Relaxed structures from a DFT study of these cases:
- an O vacancy with added S near the interface of amorphous Al2O3 on amorphous InGaZnO4
- an O vacancy near the interface of amorphous Al2O3 on amorphous InGaZnO4

They can include metastable forms and reference structures, such as a clean host or a free molecule. Learned potentials proposed many of the starting structures, and made any amorphous part.

A periodic cell (Al52Ga20In20O157SZn20, charge +1, net moment 1 μB), relaxed in r2SCAN:
270
Lattice="11 0 0 0 11 0 0 0 25.6374" pbc="T T T"
O 0.341 9.929 0.214
O 5.662 6.991 0.265
O 7.597 9.546 0.327
Ga 8.386 3.795 0.371
In 2.575 3.914 0.527
Zn 3.61 0.541 0.691
Zn 7.252 0.38 0.877
In 3.593 7.481 1.046
O 9.055 5.351 1.144
O 1.455 7.747 1.108
In 9.483 9.1 1.065
O 5.742 3.162 1.193
Ga 5.655 5.167 1.187
In 0.028 6.163 1.23
O 3.821 5.37 1.349
O 3.397 9.776 1.526
O 9.095 2.639 1.616
O 0.423 0.969 1.737
O 3.078 2.178 1.651
Zn 0.003 2.885 1.679
Zn 1.52 9.677 1.845
O 0.973 4.447 2.18
O 5.839 0.266 2.32
O 8.795 10.683 2.398
O 9.674 7.576 2.541
Ga 5.761 2.08 2.612
O 6.409 5.55 2.867
Zn 8.492 5.85 3.007
O 4.383 7.682 3.009
Ga 10.385 0.31 3.098
In 4.31 9.864 3.444
Ga 2.831 2.018 3.453
Zn 8.854 2.876 3.537
O 0.413 9.735 3.473
O 1.067 6.709 3.63
O 7.17 2.071 3.798
O 4.579 2.674 3.92
Zn 5.003 4.695 4.039
Ga 1.35 4.866 3.982
Ga 10.77 7.988 3.984
O 2.906 0.32 4.077
Zn 2.915 7.106 4.193
In 7.388 10.923 4.152
O 9.397 4.542 4.26
In 6.061 7.323 4.331
O 1.623 2.998 4.371
O 10.109 1.477 4.478
O 6.044 9.382 4.454
O 3.209 5.193 4.569
O 7.972 6.867 4.973
Zn 1.64 10.178 5.031
O 2.99 8.806 5.065
O 8.806 10.053 5.439
Ga 5.676 2.415 5.542
O 6.188 4.205 5.54
Zn 0.11 2.977 5.666
O 10.686 8.126 5.779
O 6.547 0.877 5.924
O 0.852 4.929 5.887
In 8.316 4.96 5.978
O 5.058 6.811 6.122
In 2.773 4.081 6.425
In 9.78 0.553 6.474
O 4.098 2.344 6.606
In 8.681 8.239 6.587
O 0.847 10.757 6.713
Zn 0.288 6.533 6.764
In 3.857 8.283 6.919
O 9.686 2.652 7.002
Zn 2.681 0.941 7.125
O 1.462 2.551 7.188
O 4.1 10.395 7.302
Zn 5.659 5.391 7.37
O 9.407 6.301 7.395
O 1.745 7.682 7.601
In 6.315 10.809 7.654
O 7.412 4.436 7.794
O 7.021 8.808 7.765
Ga 0.8 9.291 7.873
O 8.406 0.411 8.103
O 4.001 4.528 8.069
In 8.053 2.544 8.478
O 6.043 1.865 8.612
Ga 4.381 2.707 8.558
O 10.097 9.037 8.596
In 0.214 3.051 8.809
Zn 8.513 5.516 9.021
O 4.17 8.316 9.04
O 3.287 1.173 9.136
Ga 3.833 10.214 9.207
O 5.931 6.11 9.264
O 1.918 9.761 9.345
O 10.901 1.125 9.566
O 9.392 3.798 9.633
Zn 2.235 7.612 9.569
In 6.29 8.148 9.625
O 5.649 10.384 9.819
In 9.313 10.894 9.944
O 1.703 3.878 9.989
Zn 1.597 0.506 10.13
Ga 9.976 7.885 10.107
O 8.304 7.062 10.221
Ga 4.659 5.273 10.272
O 4.546 3.401 10.384
O 0.484 6.92 10.378
Zn 6.075 1.268 10.517
O 8.024 1.478 10.569
O 3.177 6.392 10.746
Ga 2.882 2.969 11.165
O 9.754 9.352 11.283
In 1.245 5.325 11.561
O 2.155 1.385 11.72
In 9.142 2.843 11.653
O 3.357 9.355 11.807
Zn 7.484 6.239 11.903
Ga 4.199 7.498 11.944
O 5.87 8.469 11.943
O 5.411 5.919 11.982
O 10.907 3.713 12.148
O 5.206 1.216 12.212
Zn 5.008 10.317 12.298
O 8.133 4.535 12.422
O 2.823 4.193 12.516
O 10.097 1.122 12.777
Ga 0.92 1.297 13.056
Ga 9.771 8.878 13.056
O 8.287 7.682 13.211
Ga 2.256 9.129 13.287
Zn 4.34 4.883 13.366
O 0.528 8.244 13.413
O 3.233 7.361 13.489
Ga 5.925 2.05 13.633
O 0.673 5.545 13.688
Ga 6.682 8.416 13.706
O 7.778 2.203 13.824
Al 10.953 3.987 13.884
O 1.45 10.745 13.904
O 5.857 3.85 13.973
O 6.26 10.168 14.014
Al 7.735 4.06 14.067
O 0.916 2.596 14.347
Al 0.661 6.955 14.634
O 9.45 9.875 14.553
In 9.291 1.011 14.752
O 9.456 3.93 14.88
O 7.437 5.527 15.133
O 3.062 9.237 15.094
O 5.75 7.579 15.219
O 5.288 1.441 15.309
O 4.085 5.709 15.309
Al 3.605 7.517 15.291
O 10.212 7.175 15.603
Al 1.877 10.428 15.629
Al 6.169 10.933 15.592
O 3.01 3.399 15.807
Al 5.769 5.704 15.809
O 1.956 6.789 15.779
Al 9.805 8.919 15.998
Al 1.346 2.528 16.089
Al 2.463 5.062 16.085
Al 8.676 6.418 16.057
O 7.812 0.27 16.18
O 2.182 0.994 16.278
Al 4.546 2.741 16.322
O 10.481 1.865 16.439
O 0.673 4.263 16.438
O 8.192 8.158 16.387
O 0.408 9.642 16.39
Al 9.799 3.552 16.686
O 5.668 4.091 16.681
O 5.493 9.759 16.704
Al 6.482 8.238 16.855
O 8.01 2.785 17.218
O 8.852 5.106 17.308
O 3.982 7.694 17.27
Al 7.177 4.299 17.53
O 6.584 6.352 17.487
Al 7.889 1.11 17.727
O 2.682 10.17 17.684
O 4.277 1.902 17.841
Al 4.17 9.357 17.779
O 2.616 5.225 17.861
Al 2.6 1.041 18.104
O 1.513 2.517 18.096
Al 0.952 9.56 18.094
Al 2.773 6.894 18.311
Al 1.152 4.308 18.442
O 10.264 3.462 18.541
O 6.456 0.457 18.556
O 1.395 7.941 18.593
O 6.775 8.651 18.628
O 10.159 9.029 18.626
O 9.295 0.794 18.745
Al 10.87 1.77 18.699
O 0.122 5.754 18.841
O 0.807 0.164 18.869
Al 7.19 7.038 19.11
Al 9.568 4.993 19.236
Al 5.099 1.413 19.331
Al 10.712 7.418 19.293
O 8.849 6.682 19.392
O 4.538 9.411 19.579
Al 9.49 10.301 19.67
O 3.341 0.903 19.829
S 6.809 4.099 19.839
Al 6.385 10.038 19.784
O 3.525 6.756 19.928
O 6.334 2.548 20.189
O 1.835 4.252 20.27
O 6.054 6.661 20.403
O 0.42 1.902 20.487
O 7.992 10.216 20.518
Al 4.782 7.93 20.69
Al 0.944 0.192 20.751
O 5.551 0.43 20.841
O 2.07 9.781 20.849
Al 3.745 10.535 20.94
O 9.766 4.721 20.987
Al 2.885 5.482 20.969
O 0.08 7.475 21.014
O 10.424 10.367 21.122
Al 1.289 3.033 21.446
O 6.14 8.934 21.444
O 4.28 4.595 21.684
Al 5.867 5.45 21.655
Al 0.075 5.793 21.849
Al 1.655 8.199 21.779
Al 6.674 1.615 21.852
O 3.604 8.283 21.999
O 1.844 6.315 22.112
Al 7.594 9.65 22.144
O 8.274 2.41 22.305
O 2.68 2.44 22.466
Al 8.863 4.28 22.473
O 1.004 0.449 22.561
O 0.498 4.027 22.649
O 7.255 5.04 22.666
O 3.883 10.949 22.742
Al 4.108 3.337 22.934
Al 10.607 10.262 22.913
O 6.976 0.127 22.992
O 5.632 2.465 23.034
O 9.058 9.11 23.007
O 9.827 5.977 23.126
O 5.268 6.476 23.163
Al 2.476 0.851 23.314
O 0.77 8.852 23.278
Al 4.23 7.889 23.577
Al 9.355 7.513 23.796
Al 5.351 10.835 23.755
Al 8.764 1.798 23.92
Al 6.649 5.911 24.132
O 10.013 0.563 24.213
O 9.366 3.586 24.246
O 5.405 9.116 24.229
O 7.691 7.294 24.348
Al 0.159 3.976 24.352
O 4.099 3.529 24.675
O 2.895 7.932 24.693
O 2.189 0.56 24.976
Al 5.723 2.616 25.04
Al 1.104 8.385 25.01
O 5.175 0.854 25.173
O 7.524 1.966 25.198
O 1.05 5.186 25.231
O 6.751 4.586 25.273
O 10.339 7.682 25.25
Al 6.604 8.339 25.279
O 0.626 2.602 25.352
Al 0.489 0.764 25.523

A periodic cell (Al52Ga20In20O157SZn20), relaxed in r2SCAN:
270
Lattice="11 0 0 0 11 0 0 0 25.6374" pbc="T T T"
O 7.568 9.51 0.267
O 0.259 9.931 0.267
Ga 8.287 3.776 0.377
In 2.54 3.969 0.571
Zn 6.93 0.272 0.72
Zn 3.518 0.549 0.728
O 5.702 7.217 0.732
O 8.979 5.341 1.145
In 3.568 7.537 1.11
In 9.404 9.101 1.104
O 5.802 3.215 1.244
Ga 5.673 5.324 1.159
In 10.952 6.153 1.198
O 1.383 7.736 1.151
O 3.819 5.414 1.358
O 3.349 9.807 1.619
O 3.051 2.2 1.677
O 9.059 2.664 1.653
Zn 10.963 2.887 1.685
O 0.392 0.967 1.782
Zn 1.472 9.658 1.859
O 0.927 4.462 2.195
O 5.827 0.271 2.383
Ga 5.82 2.092 2.631
O 9.666 7.542 2.559
O 8.819 10.578 2.551
O 6.405 5.544 2.919
Zn 8.47 5.812 3.011
O 4.332 7.702 3.115
Ga 10.394 0.292 3.164
Ga 2.868 2.011 3.475
O 0.431 9.715 3.518
In 4.324 9.873 3.506
Zn 8.873 2.839 3.571
O 1.098 6.699 3.695
O 7.176 2.059 3.881
O 4.613 2.668 3.933
Zn 5.013 4.678 4.04
Ga 1.347 4.856 3.99
Ga 10.781 7.957 3.98
O 2.946 0.342 4.18
In 7.45 10.909 4.24
O 9.379 4.528 4.278
Zn 2.916 7.101 4.3
In 6.079 7.324 4.317
O 1.633 2.987 4.364
O 6.079 9.384 4.489
O 10.106 1.44 4.561
O 3.217 5.166 4.582
O 7.977 6.883 5.019
Zn 1.645 10.155 5.036
O 3.009 8.816 5.151
Ga 5.741 2.389 5.547
O 6.2 4.199 5.573
O 8.827 10.079 5.617
Zn 0.122 2.898 5.661
O 10.716 8.091 5.77
O 0.851 4.873 5.899
O 6.633 0.88 6.015
In 8.312 4.971 5.987
O 5.08 6.78 6.113
In 2.794 4.027 6.386
O 4.139 2.308 6.583
In 9.84 0.5 6.71
Zn 0.326 6.502 6.748
In 8.745 8.222 6.658
O 0.909 10.72 6.734
In 3.944 8.265 6.954
Zn 2.763 0.879 7.079
O 9.726 2.613 7.066
O 1.511 2.502 7.165
O 4.193 10.357 7.337
Zn 5.668 5.35 7.363
O 9.446 6.243 7.386
O 1.822 7.612 7.587
In 6.404 10.795 7.738
O 7.455 4.412 7.818
O 7.032 8.768 7.787
Ga 0.867 9.22 7.843
O 3.997 4.491 8.045
O 8.451 0.383 8.339
O 10.155 8.885 8.437
In 8.082 2.545 8.535
Ga 4.383 2.685 8.539
O 6.056 1.881 8.615
In 0.27 3.051 8.769
Zn 8.563 5.502 9.027
O 3.328 1.138 9.089
O 4.22 8.278 9.076
O 5.939 6.079 9.236
Ga 3.877 10.169 9.239
O 10.959 1.051 9.326
O 1.956 9.714 9.324
Zn 2.252 7.544 9.564
In 6.337 8.11 9.646
O 9.502 3.83 9.657
O 5.684 10.388 9.858
Zn 1.64 0.516 10.011
O 1.697 3.878 10.022
Ga 10.001 7.891 10.015
O 8.327 7.06 10.19
In 9.391 0.165 10.331
Ga 4.692 5.255 10.277
O 0.478 6.876 10.337
O 4.536 3.386 10.384
Zn 6.033 1.344 10.517
O 7.96 1.708 10.618
O 3.191 6.342 10.749
Ga 2.889 2.995 11.21
O 9.791 9.335 11.185
O 2.199 1.36 11.628
In 1.2 5.293 11.591
In 9.22 2.977 11.691
O 3.41 9.336 11.732
Zn 7.55 6.315 11.949
Ga 4.238 7.478 11.912
O 5.921 8.445 11.918
O 5.453 5.91 11.959
O 5.194 1.185 12.205
Zn 5.059 10.288 12.234
O 10.11 0.943 12.323
O 0.087 3.496 12.319
O 8.265 4.639 12.437
O 2.82 4.184 12.601
Ga 0.871 1.241 12.864
Ga 9.84 8.935 12.98
O 8.331 7.806 13.14
Ga 2.312 9.122 13.23
O 0.577 8.271 13.322
Zn 4.418 4.865 13.375
O 3.268 7.373 13.442
O 0.424 5.597 13.544
Ga 6.039 1.967 13.582
O 7.89 2.152 13.701
Ga 6.718 8.448 13.719
O 5.962 3.776 13.772
O 1.522 10.749 13.807
Al 7.776 4.101 14.047
O 6.283 10.203 13.993
Al 0.068 3.947 14.104
O 0.618 2.193 14.405
O 9.546 10.032 14.423
Al 0.632 6.964 14.544
In 9.42 1.142 14.752
O 9.42 3.734 14.877
O 7.539 5.672 14.958
O 3.081 9.232 15.059
O 5.751 7.673 15.171
O 5.375 1.427 15.303
O 4.174 5.722 15.272
Al 3.632 7.51 15.261
O 10.206 7.313 15.49
Al 1.902 10.434 15.55
O 1.97 6.739 15.63
Al 6.221 10.896 15.604
O 3.086 3.334 15.737
O 0.793 4.225 15.848
Al 5.922 5.835 15.777
Al 9.802 9.033 15.869
Al 2.5 5.03 15.981
Al 1.392 2.483 16.067
Al 8.694 6.495 16.073
O 7.888 0.194 16.172
Al 4.651 2.792 16.206
O 2.301 0.967 16.294
O 5.816 4.148 16.318
O 8.222 8.309 16.314
O 0.392 9.747 16.335
O 10.536 1.884 16.623
Al 9.684 3.568 16.709
O 5.511 9.783 16.784
Al 6.568 8.295 16.928
O 8.047 2.662 17.122
O 9.21 5.234 17.17
O 6.648 6.516 17.319
O 3.912 7.65 17.252
Al 7.971 0.998 17.732
Al 6.625 3.512 17.676
O 2.659 10.089 17.671
O 2.521 5.181 17.771
Al 4.158 9.286 17.819
O 5.128 2.499 17.936
O 1.624 2.555 18.032
Al 0.902 9.556 18.042
Al 2.42 0.881 18.126
Al 2.699 6.847 18.3
O 10.421 3.54 18.485
O 1.346 7.939 18.51
Al 10.864 1.795 18.606
O 6.561 0.485 18.676
Al 1.239 4.274 18.681
O 6.789 8.544 18.722
O 10.198 9.117 18.655
O 0.854 0.197 18.834
O 9.333 0.791 18.81
O 0.266 5.766 19.038
Al 9.597 5.092 19.098
Al 7.191 6.792 19.086
O 8.957 6.828 19.287
Al 10.705 7.465 19.303
S 7.495 4.302 19.445
O 3.536 0.904 19.533
Al 5.245 1.561 19.471
O 4.533 9.324 19.614
Al 9.438 10.281 19.731
Al 6.38 9.95 19.819
O 3.413 6.721 19.929
O 0.485 1.928 20.428
O 1.959 4.19 20.363
O 5.926 6.405 20.352
O 7.964 10.165 20.59
O 5.727 2.79 20.723
Al 4.797 7.773 20.739
Al 0.891 0.218 20.786
O 5.547 0.337 20.872
O 9.784 4.77 20.944
O 2.104 9.89 20.87
Al 3.804 10.571 20.867
Al 5.949 4.676 21.047
O 0.077 7.586 21.03
Al 2.879 5.517 21.101
O 10.4 10.39 21.154
Al 1.284 3.013 21.513
O 6.141 8.782 21.492
O 4.277 4.677 21.819
Al 10.99 5.862 21.811
Al 1.641 8.231 21.812
Al 6.527 1.669 21.941
O 3.557 8.189 22.026
O 1.739 6.31 22.165
Al 7.522 9.617 22.202
O 8.21 2.371 22.307
Al 8.832 4.252 22.387
O 7.128 4.896 22.438
O 2.686 2.43 22.506
O 0.933 0.522 22.585
O 0.418 3.977 22.668
O 3.85 10.954 22.741
Al 10.547 10.275 22.947
O 6.903 0.11 23.044
Al 4.089 3.367 23.01
O 9.732 5.987 23.095
O 9.011 9.108 23.054
Al 2.437 0.837 23.33
O 5.571 2.423 23.258
O 0.75 8.914 23.307
O 5.015 6.464 23.717
Al 4.121 7.918 23.662
Al 9.247 7.492 23.819
Al 5.288 10.836 23.799
Al 8.696 1.796 23.935
Al 6.564 5.792 23.853
O 9.954 0.562 24.243
O 9.292 3.586 24.246
O 7.564 7.202 24.283
O 5.33 9.135 24.292
Al 0.087 3.944 24.363
O 4.001 3.479 24.768
O 2.805 8.075 24.786
O 2.129 0.532 24.994
Al 1.029 8.418 25.044
Al 5.666 2.643 25.116
O 7.477 1.974 25.235
O 6.68 4.641 25.219
O 0.978 5.165 25.238
O 5.161 0.806 25.288
O 10.261 7.684 25.258
Al 6.531 8.259 25.272
O 0.557 2.585 25.382
Al 0.424 0.761 25.549

A periodic cell (Al52Ga20In20O157SZn20, charge +4), relaxed in HSE06:
270
Lattice="11 0 0 0 11 0 0 0 25.6374" pbc="T T T"
O 7.557 9.53 0.214
O 0.229 9.927 0.181
O 5.482 7.263 0.37
In 2.525 4.007 0.587
Zn 6.904 0.28 0.709
Zn 3.589 0.592 0.687
Ga 8.169 3.601 0.687
Ga 5.639 5.467 1.037
In 3.447 7.563 1.116
O 1.303 7.739 1.116
In 9.382 9.105 1.085
O 6.138 3.306 1.223
O 8.819 5.256 1.152
In 10.848 6.128 1.177
O 3.808 5.441 1.335
O 3.303 9.849 1.578
O 0.477 0.914 1.742
O 3.159 2.257 1.664
Zn 0.067 2.857 1.727
O 9.185 2.543 1.776
Zn 1.421 9.725 1.815
O 0.904 4.525 2.17
O 5.751 0.367 2.297
O 9.64 7.524 2.509
O 8.768 10.601 2.457
Ga 5.795 2.165 2.606
O 6.317 5.707 2.804
Zn 8.373 5.865 3.016
Ga 10.34 0.312 3.066
O 4.256 7.744 3.063
Ga 2.856 2.057 3.462
O 0.369 9.734 3.479
In 4.207 9.914 3.486
Zn 8.887 2.856 3.671
O 1.062 6.729 3.72
O 7.156 2.092 3.842
O 4.599 2.74 3.898
Zn 4.969 4.758 3.96
Ga 1.334 4.896 3.995
Ga 10.741 7.983 3.95
O 2.891 0.401 4.186
O 1.539 3.017 4.244
In 7.352 10.957 4.157
O 9.318 4.598 4.266
Zn 2.877 7.134 4.308
In 5.984 7.404 4.295
O 5.987 9.453 4.384
O 10.117 1.432 4.497
O 3.188 5.189 4.607
O 7.873 6.933 4.961
Zn 1.563 10.207 5.036
O 2.943 8.87 5.126
Ga 5.728 2.491 5.519
O 6.174 4.303 5.485
O 8.714 10.077 5.471
Zn 0.193 2.922 5.676
O 10.603 8.132 5.741
O 0.868 4.918 5.929
O 6.568 0.946 5.963
In 8.264 5.054 5.951
O 5.007 6.891 6.096
In 9.76 0.522 6.465
In 2.803 4.145 6.479
In 8.624 8.255 6.546
O 4.178 2.447 6.624
Zn 0.258 6.565 6.721
O 0.776 10.75 6.73
In 3.841 8.349 6.939
O 9.789 2.585 7.031
Zn 2.814 0.985 7.078
O 1.554 2.534 7.147
Zn 5.663 5.443 7.306
O 4.147 10.446 7.298
O 9.357 6.351 7.357
O 1.717 7.723 7.602
O 7.432 4.413 7.739
In 6.36 10.856 7.672
O 7.048 8.858 7.792
Ga 0.799 9.326 7.91
O 8.442 0.434 8.125
O 4.043 4.582 8.106
In 8.099 2.554 8.456
Ga 4.442 2.734 8.585
O 6.101 1.903 8.672
In 0.25 3.012 8.744
O 10.124 9.094 8.689
Zn 8.504 5.532 8.978
O 4.189 8.368 9.032
O 3.326 1.207 9.137
O 5.97 6.161 9.187
Ga 3.878 10.27 9.195
O 1.964 9.802 9.336
O 9.434 3.808 9.569
Zn 2.247 7.662 9.565
In 6.303 8.176 9.622
O 10.91 1.19 9.709
O 5.686 10.413 9.802
O 1.699 3.903 9.9
In 9.362 10.88 9.94
Zn 1.628 0.517 10.142
Ga 4.653 5.309 10.136
O 8.332 7.049 10.23
Ga 9.975 7.914 10.17
O 4.515 3.445 10.389
O 0.5 6.975 10.393
Zn 6.159 1.265 10.562
O 8.107 1.451 10.6
O 3.207 6.421 10.703
Ga 2.829 2.98 11.106
O 9.751 9.375 11.35
In 9.311 2.816 11.537
In 1.242 5.362 11.486
O 2.179 1.383 11.737
O 5.452 5.938 11.879
Zn 7.53 6.178 11.892
Ga 4.24 7.536 11.895
O 5.904 8.497 11.906
O 3.385 9.352 11.869
O 0.043 3.656 12.081
O 5.332 1.24 12.275
O 8.219 4.435 12.367
Zn 5.019 10.347 12.372
O 2.722 4.183 12.471
O 10.125 1.189 12.93
Ga 0.977 1.224 13.102
Zn 4.244 4.965 13.137
Ga 9.773 8.872 13.123
O 8.308 7.661 13.211
Ga 2.276 9.037 13.326
O 3.3 7.278 13.448
O 0.516 8.223 13.524
O 0.664 5.563 13.622
Ga 5.941 2.114 13.717
Ga 6.694 8.379 13.689
Al 0.175 3.924 13.793
O 5.79 3.958 13.915
O 1.492 10.674 13.934
Al 8.05 4.024 14.037
O 6.309 10.131 14.037
O 7.749 2.256 14.121
O 1.086 2.546 14.376
Al 0.662 6.88 14.698
O 9.434 9.863 14.654
O 9.696 3.883 14.815
In 9.289 0.981 14.857
O 7.543 5.419 15.061
O 5.746 7.498 15.117
O 3.101 9.133 15.11
O 5.254 1.358 15.306
Al 5.787 5.159 15.272
O 4.118 5.609 15.268
Al 3.698 7.417 15.253
Al 1.907 10.314 15.648
Al 6.149 10.853 15.609
O 10.208 7.068 15.707
O 2.029 6.704 15.764
O 3.142 3.332 15.884
Al 9.818 8.823 16.046
Al 1.557 2.462 16.093
Al 2.596 5.021 16.135
Al 8.61 6.373 16.146
O 2.254 0.874 16.311
O 7.681 0.367 16.36
Al 4.586 2.568 16.413
O 0.874 4.22 16.413
O 8.152 8.115 16.383
O 0.445 9.541 16.429
O 10.475 1.856 16.502
Al 10.172 3.66 16.573
O 5.8 3.875 16.574
Al 6.385 8.005 16.808
O 5.551 9.692 16.776
O 8.885 4.835 17.181
O 4.121 7.589 17.326
O 6.776 6.195 17.449
Al 7.127 4.435 17.505
O 2.729 10.052 17.733
Al 4.232 9.259 17.849
O 4.321 1.771 17.944
O 2.755 5.159 17.923
Al 7.716 0.819 18.021
O 7.667 2.633 18.034
O 1.649 2.425 18.093
Al 1.017 9.443 18.134
Al 2.628 0.878 18.153
O 10.474 3.408 18.449
Al 2.925 6.819 18.427
Al 1.312 4.213 18.51
Al 10.919 1.677 18.556
O 1.482 7.815 18.611
O 6.701 8.367 18.596
O 10.242 8.93 18.642
O 0.84 0.111 18.837
O 9.285 0.661 18.782
O 0.228 5.645 18.839
O 6.348 0.331 19.102
Al 7.22 6.795 19.138
Al 9.694 4.866 19.219
O 8.931 6.532 19.247
Al 10.768 7.296 19.246
O 6.883 4.325 19.406
Al 4.967 1.434 19.527
S 8.057 3.183 19.511
O 4.534 9.328 19.638
Al 9.501 10.141 19.683
Al 6.336 9.599 19.771
O 3.421 0.658 19.976
O 3.573 6.668 20.101
O 1.877 4.189 20.319
O 0.415 1.88 20.438
O 6.073 6.351 20.418
O 7.981 9.829 20.403
Al 0.839 0.174 20.742
O 5.737 2.511 20.716
O 1.784 9.629 20.739
Al 5.917 4.634 20.981
O 9.768 4.657 21.002
O 10.985 7.392 20.991
Al 3.484 10.081 20.96
Al 2.849 5.43 21.094
Al 4.893 7.5 21.179
O 10.289 10.439 21.175
Al 1.238 2.997 21.464
O 6.102 8.84 21.47
O 4.275 4.545 21.742
Al 1.469 8.142 21.785
Al 0.013 5.769 21.872
O 3.478 8.478 21.997
Al 6.725 1.91 22.075
Al 7.558 9.647 22.096
O 1.776 6.324 22.156
O 7.105 4.838 22.342
O 8.352 2.461 22.396
O 1.016 0.373 22.526
O 2.629 2.441 22.495
Al 8.864 4.347 22.542
O 3.904 0.006 22.59
O 6.769 0.195 22.648
O 0.495 4.045 22.667
Al 10.543 10.28 22.95
Al 4.037 3.328 23.022
O 5.033 6.769 22.977
O 9.671 6.015 23.055
O 8.947 9.171 23.072
Al 2.47 0.834 23.264
O 5.606 2.541 23.25
O 0.617 8.805 23.278
Al 4.059 8.115 23.637
Al 6.422 5.88 23.652
Al 5.298 10.963 23.686
Al 9.19 7.522 23.79
Al 8.907 1.96 24.025
O 7.466 7.234 24.148
O 10.044 0.624 24.206
O 5.335 9.265 24.189
O 9.395 3.687 24.263
Al 0.162 3.962 24.381
O 2.759 8.071 24.747
O 3.948 3.465 24.762
O 2.196 0.526 24.931
O 6.321 4.745 24.998
Al 0.958 8.382 25.031
Al 5.711 2.825 25.071
O 5.24 0.906 25.191
O 7.569 2.065 25.201
O 0.979 5.218 25.239
Al 6.512 8.352 25.161
O 10.161 7.662 25.258
O 0.623 2.592 25.38
Al 0.502 0.757 25.517
